Relaxed structures: amorphous Al0.5P0.5O1.22N0.52 on GaN

The learned potential PET-MAD made the insulator by melting and quenching. DFT then relaxed each cell, the stacks only partly.

A periodic stack with two interfaces, and hydrogen caps where the channel is cut (Al23Ga120H18N146O62P23), relaxed in r2SCAN:
392
Lattice="9.5674 5.5237 0 -9.5674 5.5237 0 0 0 47.278" pbc="T T T"
Ga -1.585 2.752 0.029
Ga 3.167 5.486 0.003
Ga 9.495 5.498 0.011
Ga 0.063 5.561 0.024
Ga 1.551 8.256 0.023
Ga 6.364 5.509 0.145
Ga -1.621 8.297 0.088
Ga 4.756 8.277 0.127
N 3.14 1.89 0.444
N 0.007 1.819 0.617
N -4.8 4.637 0.641
N -1.588 4.627 0.562
N -3.255 7.363 0.623
N 1.559 10.139 0.619
N -3.195 1.854 0.65
N 1.584 4.582 0.723
N 4.775 4.591 0.676
N 3.146 7.342 0.676
N -0.025 7.387 0.687
N 7.95 4.613 0.758
Ga 3.181 1.862 2.505
Ga -3.186 1.843 2.613
Ga 0.014 1.839 2.569
Ga -4.782 4.62 2.588
Ga -1.593 4.615 2.556
Ga 1.595 4.595 2.608
Ga 4.776 4.592 2.597
Ga 7.975 4.604 2.648
Ga -3.208 7.366 2.563
Ga 0 7.368 2.612
Ga 3.175 7.353 2.604
Ga 1.588 10.129 2.578
N 0 0 3.237
N -4.784 2.762 3.237
N -1.595 2.762 3.237
N 1.595 2.762 3.237
N 4.784 2.762 3.237
N -6.378 5.524 3.237
N -3.189 5.524 3.237
N 0 5.524 3.237
N 3.189 5.524 3.237
N 6.378 5.524 3.237
N -1.595 8.286 3.237
N 1.595 8.286 3.237
Ga 0 0 5.194
Ga -4.784 2.762 5.194
Ga -1.595 2.762 5.194
Ga 1.595 2.762 5.194
Ga 4.784 2.762 5.194
Ga -6.378 5.524 5.194
Ga -3.189 5.524 5.194
Ga 0 5.524 5.194
Ga 3.189 5.524 5.194
Ga 6.378 5.524 5.194
Ga -1.595 8.286 5.194
Ga 1.595 8.286 5.194
N -3.189 1.841 5.835
N 0 1.841 5.835
N 3.189 1.841 5.835
N -7.973 4.603 5.835
N -4.784 4.603 5.835
N -1.595 4.603 5.835
N 1.595 4.603 5.835
N 4.784 4.603 5.835
N 7.973 4.603 5.835
N -3.189 7.365 5.835
N 0 7.365 5.835
N 3.189 7.365 5.835
Ga -3.189 1.841 7.792
Ga 0 1.841 7.792
Ga 3.189 1.841 7.792
Ga -7.973 4.603 7.792
Ga -4.784 4.603 7.792
Ga -1.595 4.603 7.792
Ga 1.595 4.603 7.792
Ga 4.784 4.603 7.792
Ga 7.973 4.603 7.792
Ga -3.189 7.365 7.792
Ga 0 7.365 7.792
Ga 3.189 7.365 7.792
N 0 0 8.432
N -4.784 2.762 8.432
N -1.595 2.762 8.432
N 1.595 2.762 8.432
N 4.784 2.762 8.432
N -6.378 5.524 8.432
N -3.189 5.524 8.432
N 0 5.524 8.432
N 3.189 5.524 8.432
N 6.378 5.524 8.432
N -1.595 8.286 8.432
N 1.595 8.286 8.432
Ga 0 0 10.389
Ga -4.784 2.762 10.389
Ga -1.595 2.762 10.389
Ga 1.595 2.762 10.389
Ga 4.784 2.762 10.389
Ga -6.378 5.524 10.389
Ga -3.189 5.524 10.389
Ga 0 5.524 10.389
Ga 3.189 5.524 10.389
Ga 6.378 5.524 10.389
Ga -1.595 8.286 10.389
Ga 1.595 8.286 10.389
N -3.189 1.841 11.029
N 0 1.841 11.029
N 3.189 1.841 11.029
N -7.973 4.603 11.029
N -4.784 4.603 11.029
N -1.595 4.603 11.029
N 1.595 4.603 11.029
N 4.784 4.603 11.029
N 7.973 4.603 11.029
N -3.189 7.365 11.029
N 0 7.365 11.029
N 3.189 7.365 11.029
H -3.189 1.841 12.049
H 0 1.841 12.049
H 3.189 1.841 12.049
H -7.973 4.603 12.049
H -1.595 4.603 12.049
H 4.784 4.603 12.049
H -3.189 7.365 12.049
H 0 7.365 12.049
H 3.189 7.365 12.049
H -3.189 1.841 16.009
H 0 1.841 16.009
H 3.189 1.841 16.009
H -7.973 4.603 16.009
H -1.595 4.603 16.009
H 4.784 4.603 16.009
H -3.189 7.365 16.009
H 0 7.365 16.009
H 3.189 7.365 16.009
N -3.189 1.841 17.029
N 0 1.841 17.029
N 3.189 1.841 17.029
N -7.973 4.603 17.029
N -4.784 4.603 17.029
N -1.595 4.603 17.029
N 1.595 4.603 17.029
N 4.784 4.603 17.029
N 7.973 4.603 17.029
N -3.189 7.365 17.029
N 0 7.365 17.029
N 3.189 7.365 17.029
Ga 0 0 17.669
Ga -4.784 2.762 17.669
Ga -1.595 2.762 17.669
Ga 1.595 2.762 17.669
Ga 4.784 2.762 17.669
Ga -6.378 5.524 17.669
Ga -3.189 5.524 17.669
Ga 0 5.524 17.669
Ga 3.189 5.524 17.669
Ga 6.378 5.524 17.669
Ga -1.595 8.286 17.669
Ga 1.595 8.286 17.669
N 0 0 19.626
N -4.784 2.762 19.626
N -1.595 2.762 19.626
N 1.595 2.762 19.626
N 4.784 2.762 19.626
N -6.378 5.524 19.626
N -3.189 5.524 19.626
N 0 5.524 19.626
N 3.189 5.524 19.626
N 6.378 5.524 19.626
N -1.595 8.286 19.626
N 1.595 8.286 19.626
Ga -3.189 1.841 20.266
Ga 0 1.841 20.266
Ga 3.189 1.841 20.266
Ga -7.973 4.603 20.266
Ga -4.784 4.603 20.266
Ga -1.595 4.603 20.266
Ga 1.595 4.603 20.266
Ga 4.784 4.603 20.266
Ga 7.973 4.603 20.266
Ga -3.189 7.365 20.266
Ga 0 7.365 20.266
Ga 3.189 7.365 20.266
N -3.189 1.841 22.223
N 0 1.841 22.223
N 3.189 1.841 22.223
N -7.973 4.603 22.223
N -4.784 4.603 22.223
N -1.595 4.603 22.223
N 1.595 4.603 22.223
N 4.784 4.603 22.223
N 7.973 4.603 22.223
N -3.189 7.365 22.223
N 0 7.365 22.223
N 3.189 7.365 22.223
Ga 0 0 22.863
Ga -4.784 2.762 22.863
Ga -1.595 2.762 22.863
Ga 1.595 2.762 22.863
Ga 4.784 2.762 22.863
Ga -6.378 5.524 22.863
Ga -3.189 5.524 22.863
Ga 0 5.524 22.863
Ga 3.189 5.524 22.863
Ga 6.378 5.524 22.863
Ga -1.595 8.286 22.863
Ga 1.595 8.286 22.863
N 0 0 24.82
N -4.784 2.762 24.82
N -1.595 2.762 24.82
N 1.595 2.762 24.82
N 4.784 2.762 24.82
N -6.378 5.524 24.82
N -3.189 5.524 24.82
N 0 5.524 24.82
N 3.189 5.524 24.82
N 6.378 5.524 24.82
N -1.595 8.286 24.82
N 1.595 8.286 24.82
Ga 0.006 1.85 25.445
Ga -1.595 4.599 25.415
Ga 7.971 4.615 25.41
Ga -6.378 7.361 25.44
Ga 0.007 7.364 25.418
Ga -3.195 1.845 25.516
Ga -7.959 4.607 25.482
Ga -4.788 4.593 25.478
Ga 1.61 4.596 25.493
Ga 4.788 4.601 25.472
Ga -3.2 7.362 25.475
Ga 3.201 7.367 25.461
N -1.578 4.599 27.329
N 7.99 4.624 27.331
N -6.353 7.343 27.329
N 0.023 1.845 27.374
N -4.755 4.572 27.43
N 4.824 4.582 27.413
N 0.01 7.357 27.364
N 3.218 7.383 27.385
N -7.94 4.602 27.49
N 1.628 4.594 27.497
N -3.176 7.354 27.512
N -3.183 1.84 27.556
Ga 0.012 0.02 27.94
Ga -0.003 5.508 27.938
Ga -1.563 8.323 27.9
Ga -3.153 5.469 28.003
Ga 1.618 8.252 27.997
Ga 1.65 2.706 28.093
Ga -1.536 2.785 28.064
Ga 4.74 2.759 28.064
Ga 3.259 5.531 28.118
Ga 6.389 5.485 28.082
Ga -6.314 5.552 28.13
Ga 4.757 8.284 28.173
O -1.054 8.691 29.749
O 4.289 2.808 29.848
O -0.548 5.783 29.806
O 3.673 5.911 29.805
O 1.554 7.802 29.823
N 1.766 2.173 29.898
N -1.049 3.116 29.868
O -2.94 4.905 29.868
O 6.778 5.02 29.875
O 9.186 5.675 29.855
N -5.876 5.812 29.953
O -5.181 3.072 30.082
P -1.473 4.523 30.526
P -6.308 7.317 30.455
P -1.448 10.126 30.471
Al 0.129 1.875 30.642
Al 3.163 7.324 30.61
Al 0.011 7.36 30.567
Al -4.686 4.697 30.792
O -1.308 4.687 31.959
O -6.254 7.408 31.961
N -1.328 9.991 31.977
O -3.912 5.329 32.214
O 2.397 7.117 32.152
O -0.352 7.631 32.206
O 0.037 1.573 32.3
P -0.401 9.03 32.881
O 1.031 9.589 32.94
O -5.744 4.163 33.086
P -4.51 5.027 33.621
P 2.595 6.483 33.555
Al 3.4 2.062 33.716
N 4.098 6.095 33.666
P 0.165 1.663 33.835
O 1.498 5.431 33.807
O 4.191 3.584 34.094
Al 2.381 9.433 34.074
O 1.658 1.879 34.151
O -0.676 2.841 34.308
O 6.304 5.002 34.255
O -1.013 8.874 34.257
O -3.569 4.105 34.418
N -4.939 6.365 34.383
O -0.411 0.41 34.469
P 4.796 4.942 34.51
O 2.194 7.675 34.555
Al 7.881 4.811 35.039
Al -2.143 3.363 35.256
Al 0.689 4.987 35.348
O -6.913 4.728 35.511
N -1.079 4.762 35.792
O 2.084 4.227 36.139
N 4.562 5.161 36.136
O 0.393 6.629 36.201
Al -4.525 6.784 36.154
O -2.731 1.976 36.261
Al 1.993 7.547 36.518
N -2.734 6.759 36.64
O 4.005 2.688 36.72
P -1.288 6.066 36.69
P 3.476 4.138 36.831
N 7.855 4.835 36.803
Al -6.09 4.199 36.945
N 3.759 7.91 36.907
Al 5.197 6.888 36.962
O -4.898 5.502 37.381
O 1.6 9.058 37.431
Al 7.747 6.569 37.749
O -0.734 2.401 38.156
P -1.461 9.699 38.23
O 3.267 4.663 38.253
N -1.154 5.831 38.276
Al -3.255 5.957 38.412
O 6.075 6.66 38.546
N -0.503 8.398 38.631
O -2.987 9.261 38.648
P 1.182 8.628 38.901
N 1.315 6.901 38.969
N 8.601 5.404 39.064
O 0.763 3.959 39.224
O -3.182 4.386 39.198
P -0.384 6.771 39.323
Al 2.018 5.166 39.444
P -0.218 2.862 39.514
N -3.43 7.044 39.905
N 1.688 9.639 39.931
P -3.365 8.592 40.033
Al -9.143 5.334 40.224
O 4.782 3.67 40.349
Al 5.827 6.743 40.323
O 0.463 1.682 40.39
N -1.389 3.13 40.606
P -2.845 3.873 40.579
O 4.314 6.049 40.848
N -0.609 6.523 40.805
O -3.922 2.859 40.92
O 2.556 4.429 40.963
N -2.31 8.926 41.179
P 3.995 4.646 41.351
Al -2.256 6.808 41.442
N 7.09 6.144 41.47
O -2.828 4.957 41.681
Al -0.942 1.65 41.771
O -0.32 10.698 41.873
P 7.684 4.759 41.985
O 4.415 4.267 42.746
O -2.741 6.79 43.161
O -0.317 2.174 43.315
O 1.645 5.168 43.37
N 7.382 4.401 43.485
O 3.492 8.833 43.515
O -3.527 3.411 43.633
Al -2.701 5.023 43.668
O 4.981 6.617 43.757
O -1.068 4.456 43.991
P 4.885 8.07 44.055
P -0.469 3.142 44.498
Al 4.763 4.778 44.461
Al -3.074 7.523 44.714
P 1.695 4.979 44.82
P 3.067 9.209 45.011
P -1.794 9.999 44.986
O 5.056 2.962 45.207
N 0.954 3.444 45.293
O -3.195 5.802 45.348
O -6.463 5.174 45.362
O 1.767 8.568 45.443
O -1.476 2.506 45.489
N 3.201 5.031 45.468
O 8.974 5.313 45.481
N -1.735 8.493 45.529
O 6.404 5.237 45.557
N 4.405 8.423 45.575
O 0.794 5.974 45.664
Ga 4.772 2.824 47.102
Ga 1.488 2.852 47.102
Ga -3.207 5.54 47.198
Ga -6.412 5.537 47.259

A periodic stack with two interfaces, and hydrogen caps where the channel is cut (Al23Ga120H18N146O62P23), relaxed in r2SCAN:
392
Lattice="9.5674 5.5237 0 -9.5674 5.5237 0 0 0 46.3724" pbc="T T T"
Ga 6.344 5.507 0.006
Ga 3.264 5.674 0.015
Ga 4.698 8.144 -0.001
Ga -1.702 8.27 0.164
Ga 1.532 8.312 0.319
N -0.037 1.823 0.525
N -4.816 4.538 0.508
N 1.64 4.621 0.484
N 3.145 1.838 0.64
N -7.96 4.652 0.586
N -0.056 7.345 0.609
N -1.606 4.608 0.675
N 4.742 4.614 0.669
N 7.939 4.613 0.709
N 6.322 7.329 0.672
N -3.288 7.37 0.701
N 3.079 7.417 0.838
Ga -0.008 1.844 2.531
Ga -4.786 4.593 2.526
Ga 1.602 4.605 2.519
Ga 3.186 1.846 2.573
Ga -7.965 4.634 2.592
Ga -1.598 4.605 2.575
Ga 4.782 4.599 2.592
Ga 7.966 4.618 2.618
Ga -0.019 7.344 2.611
Ga -3.214 7.36 2.612
Ga 6.376 7.36 2.594
Ga 3.191 7.365 2.711
N 0 0 3.237
N -4.784 2.762 3.237
N -1.595 2.762 3.237
N 1.595 2.762 3.237
N 4.784 2.762 3.237
N -6.378 5.524 3.237
N -3.189 5.524 3.237
N 0 5.524 3.237
N 3.189 5.524 3.237
N 6.378 5.524 3.237
N -1.595 8.286 3.237
N 1.595 8.286 3.237
Ga 0 0 5.194
Ga -4.784 2.762 5.194
Ga -1.595 2.762 5.194
Ga 1.595 2.762 5.194
Ga 4.784 2.762 5.194
Ga -6.378 5.524 5.194
Ga -3.189 5.524 5.194
Ga 0 5.524 5.194
Ga 3.189 5.524 5.194
Ga 6.378 5.524 5.194
Ga -1.595 8.286 5.194
Ga 1.595 8.286 5.194
N -3.189 1.841 5.835
N 0 1.841 5.835
N 3.189 1.841 5.835
N -7.973 4.603 5.835
N -4.784 4.603 5.835
N -1.595 4.603 5.835
N 1.595 4.603 5.835
N 4.784 4.603 5.835
N 7.973 4.603 5.835
N -3.189 7.365 5.835
N 0 7.365 5.835
N 3.189 7.365 5.835
Ga -3.189 1.841 7.792
Ga 0 1.841 7.792
Ga 3.189 1.841 7.792
Ga -7.973 4.603 7.792
Ga -4.784 4.603 7.792
Ga -1.595 4.603 7.792
Ga 1.595 4.603 7.792
Ga 4.784 4.603 7.792
Ga 7.973 4.603 7.792
Ga -3.189 7.365 7.792
Ga 0 7.365 7.792
Ga 3.189 7.365 7.792
N 0 0 8.432
N -4.784 2.762 8.432
N -1.595 2.762 8.432
N 1.595 2.762 8.432
N 4.784 2.762 8.432
N -6.378 5.524 8.432
N -3.189 5.524 8.432
N 0 5.524 8.432
N 3.189 5.524 8.432
N 6.378 5.524 8.432
N -1.595 8.286 8.432
N 1.595 8.286 8.432
Ga 0 0 10.389
Ga -4.784 2.762 10.389
Ga -1.595 2.762 10.389
Ga 1.595 2.762 10.389
Ga 4.784 2.762 10.389
Ga -6.378 5.524 10.389
Ga -3.189 5.524 10.389
Ga 0 5.524 10.389
Ga 3.189 5.524 10.389
Ga 6.378 5.524 10.389
Ga -1.595 8.286 10.389
Ga 1.595 8.286 10.389
N -3.189 1.841 11.029
N 0 1.841 11.029
N 3.189 1.841 11.029
N -7.973 4.603 11.029
N -4.784 4.603 11.029
N -1.595 4.603 11.029
N 1.595 4.603 11.029
N 4.784 4.603 11.029
N 7.973 4.603 11.029
N -3.189 7.365 11.029
N 0 7.365 11.029
N 3.189 7.365 11.029
H -3.189 1.841 12.049
H 0 1.841 12.049
H 3.189 1.841 12.049
H -7.973 4.603 12.049
H -1.595 4.603 12.049
H 4.784 4.603 12.049
H -3.189 7.365 12.049
H 0 7.365 12.049
H 3.189 7.365 12.049
H -3.189 1.841 16.009
H 0 1.841 16.009
H 3.189 1.841 16.009
H -7.973 4.603 16.009
H -1.595 4.603 16.009
H 4.784 4.603 16.009
H -3.189 7.365 16.009
H 0 7.365 16.009
H 3.189 7.365 16.009
N -3.189 1.841 17.029
N 0 1.841 17.029
N 3.189 1.841 17.029
N -7.973 4.603 17.029
N -4.784 4.603 17.029
N -1.595 4.603 17.029
N 1.595 4.603 17.029
N 4.784 4.603 17.029
N 7.973 4.603 17.029
N -3.189 7.365 17.029
N 0 7.365 17.029
N 3.189 7.365 17.029
Ga 0 0 17.669
Ga -4.784 2.762 17.669
Ga -1.595 2.762 17.669
Ga 1.595 2.762 17.669
Ga 4.784 2.762 17.669
Ga -6.378 5.524 17.669
Ga -3.189 5.524 17.669
Ga 0 5.524 17.669
Ga 3.189 5.524 17.669
Ga 6.378 5.524 17.669
Ga -1.595 8.286 17.669
Ga 1.595 8.286 17.669
N 0 0 19.626
N -4.784 2.762 19.626
N -1.595 2.762 19.626
N 1.595 2.762 19.626
N 4.784 2.762 19.626
N -6.378 5.524 19.626
N -3.189 5.524 19.626
N 0 5.524 19.626
N 3.189 5.524 19.626
N 6.378 5.524 19.626
N -1.595 8.286 19.626
N 1.595 8.286 19.626
Ga -3.189 1.841 20.266
Ga 0 1.841 20.266
Ga 3.189 1.841 20.266
Ga -7.973 4.603 20.266
Ga -4.784 4.603 20.266
Ga -1.595 4.603 20.266
Ga 1.595 4.603 20.266
Ga 4.784 4.603 20.266
Ga 7.973 4.603 20.266
Ga -3.189 7.365 20.266
Ga 0 7.365 20.266
Ga 3.189 7.365 20.266
N -3.189 1.841 22.223
N 0 1.841 22.223
N 3.189 1.841 22.223
N -7.973 4.603 22.223
N -4.784 4.603 22.223
N -1.595 4.603 22.223
N 1.595 4.603 22.223
N 4.784 4.603 22.223
N 7.973 4.603 22.223
N -3.189 7.365 22.223
N 0 7.365 22.223
N 3.189 7.365 22.223
Ga 0 0 22.863
Ga -4.784 2.762 22.863
Ga -1.595 2.762 22.863
Ga 1.595 2.762 22.863
Ga 4.784 2.762 22.863
Ga -6.378 5.524 22.863
Ga -3.189 5.524 22.863
Ga 0 5.524 22.863
Ga 3.189 5.524 22.863
Ga 6.378 5.524 22.863
Ga -1.595 8.286 22.863
Ga 1.595 8.286 22.863
N 0 0 24.82
N -4.784 2.762 24.82
N -1.595 2.762 24.82
N 1.595 2.762 24.82
N 4.784 2.762 24.82
N -6.378 5.524 24.82
N -3.189 5.524 24.82
N 0 5.524 24.82
N 3.189 5.524 24.82
N 6.378 5.524 24.82
N -1.595 8.286 24.82
N 1.595 8.286 24.82
Ga -4.792 4.595 25.444
Ga -1.579 4.591 25.441
Ga -6.39 7.347 25.45
Ga -3.168 7.37 25.401
Ga 0.005 7.365 25.408
Ga 3.198 7.361 25.449
Ga -0.028 1.84 25.526
Ga -7.973 4.606 25.481
Ga 1.608 4.606 25.504
Ga 4.801 4.633 25.477
Ga 7.984 4.614 25.496
Ga 6.378 7.361 25.499
N 0.05 7.36 27.292
N -7.918 4.607 27.43
N -4.75 4.613 27.359
N -1.537 4.622 27.364
N -6.352 7.34 27.446
N 3.252 7.328 27.355
N 6.382 7.333 27.447
N -3.134 7.418 27.354
N -1.521 10.144 27.446
N -0.06 1.863 27.504
N 1.669 4.595 27.53
N 4.878 4.623 27.513
Ga -4.748 8.281 27.764
Ga -3.15 5.55 27.864
Ga 1.675 8.259 27.943
Ga 0.029 5.555 27.988
Ga -1.502 8.283 28.009
Ga 1.582 2.725 28.07
Ga -4.736 2.791 28.078
Ga -6.318 5.475 28.133
Ga 3.276 5.573 28.142
Ga -1.693 2.864 28.218
Ga -9.483 5.515 28.184
Ga 6.526 5.556 28.207
O -3.194 5.796 29.641
O 3.914 8.507 29.648
O 1.438 7.823 29.713
O 1.655 2.201 29.838
N -2.668 3.204 29.841
O -0.12 5.899 29.823
O 3.706 5.675 29.95
N -1.129 8.337 29.862
O -6.277 5.346 29.976
N -9.259 5.428 30.122
O 7.127 5.653 30.069
P 0.077 7.36 30.259
P -3.056 4.595 30.616
P 0.672 1.368 30.689
P -5.744 4.084 30.735
Al -1.207 9.986 30.694
O -0.598 2.155 30.905
Al -2.464 1.78 31.122
P 4.288 5.83 31.365
N -4.379 4.366 31.453
O 5.305 6.945 31.503
O -2.025 5.067 31.648
O 4.96 4.491 31.706
O 0.364 7.448 31.812
O 2.804 9.125 31.776
O 1.475 1.233 32.067
O -1.668 9.302 32.349
N 2.985 6.091 32.409
Al 2.082 7.77 32.58
O 2.129 3.565 32.785
Al 6.123 3.767 32.795
O -1.959 1.745 32.926
O -4.113 7.692 32.893
Al -2.554 5.265 33.301
Al -0.597 8.122 33.271
P 1.928 2.073 33.354
P 2.599 4.943 33.575
O -1.342 6.601 33.785
O -4.171 5.51 33.96
N -6.391 6.947 33.97
N 1.105 8.498 33.99
P -1.199 2.443 34.074
N -1.463 3.993 34.097
P -4.782 6.919 34.072
O 1.268 5.445 34.156
N 0.541 2.113 34.283
O 6.254 4.495 34.34
N 3.712 4.589 34.556
Al -0.394 5.327 34.697
P 1.588 9.632 35.044
N 0.446 10.691 35.138
P 5.094 5.04 35.252
O 5.244 6.575 35.276
O -4.276 7.487 35.382
N -1.425 1.679 35.527
N -6.514 4.022 35.542
P 0.218 1.15 35.726
O -1.45 8.087 36.218
O -0.92 5.636 36.333
Al -3.209 1.89 36.379
O -4.099 3.466 36.378
Al -3.302 8.363 36.536
N 5.343 4.412 36.681
P -5.425 4.143 36.77
O 0.974 7.057 36.783
N 0.988 1.608 36.975
P -0.63 7.004 36.956
O -5.248 5.496 37.427
O 3.189 6.049 37.607
O 3.565 8.778 37.949
N -8.18 4.737 37.979
O 6.2 6.647 37.961
P 1.837 6.514 38.133
O -3.389 7.596 38.1
Al 4.797 5.402 38.19
P 1.295 0.82 38.387
O -0.89 7.103 38.408
O 1.089 5.321 38.706
P 2.227 9.207 38.793
N 1.705 7.736 39.116
O -0.016 1.008 39.211
N -6.99 6.942 39.205
Al -5.361 5.818 39.347
O 5.366 4.073 39.351
P -3.62 8.199 39.487
Al 6.423 6.715 39.721
O -4.033 4.765 39.876
O 4.72 6.316 39.946
Al -0.781 6.915 40.136
O -2.13 2.517 40.176
N -6.836 4.407 40.154
O -1.112 5.183 40.236
O -4.565 7.285 40.23
N -2.155 8.293 40.307
Al 0.789 4.802 40.426
Al -2.56 4.228 40.509
O 7.532 5.42 40.457
O 2.621 4.344 40.697
Al -0.517 1.745 40.75
Al 2.341 2.471 40.751
O 0.624 3.085 40.818
O 0.039 9.421 40.793
P -1.514 9.616 41.011
Al 3.837 5.456 41.221
P -7.924 4.637 41.31
O 0.602 6.518 41.278
N -8.336 6.072 41.757
O 3.273 2.125 42.342
O -2.261 4.033 42.37
O 4.983 4.875 42.43
O 1.995 9.141 42.388
O 3.138 6.582 42.494
Al 1.556 7.424 42.46
N -1.031 1.704 42.59
N -1.819 9.495 42.599
O 5.911 7.521 42.746
P -2.26 2.546 43.108
Al 0.437 0.957 43.347
Al 4.788 6.372 43.499
Al 5.968 3.93 43.577
O 0.201 8.028 43.656
P 3.351 1.936 43.839
P -0.77 9.215 43.832
Al -1.758 4.857 43.954
O 1.755 2.209 44.364
N 4.509 2.895 44.446
O -0.136 5.264 44.444
O -6.109 6 44.401
N -0.06 10.554 44.436
N -2.142 3.109 44.596
O 6.075 5.403 44.574
O -2.937 5.921 44.584
O -1.945 8.677 44.749
O 4.01 6.919 45.011
Ga -0.034 5.478 46.229
Ga 1.577 2.735 46.276
Ga -1.693 2.773 46.343
Ga 4.725 2.785 46.336
Ga -3.201 5.547 46.311
Ga -6.341 5.571 46.252
Ga -0.069 10.98 46.296
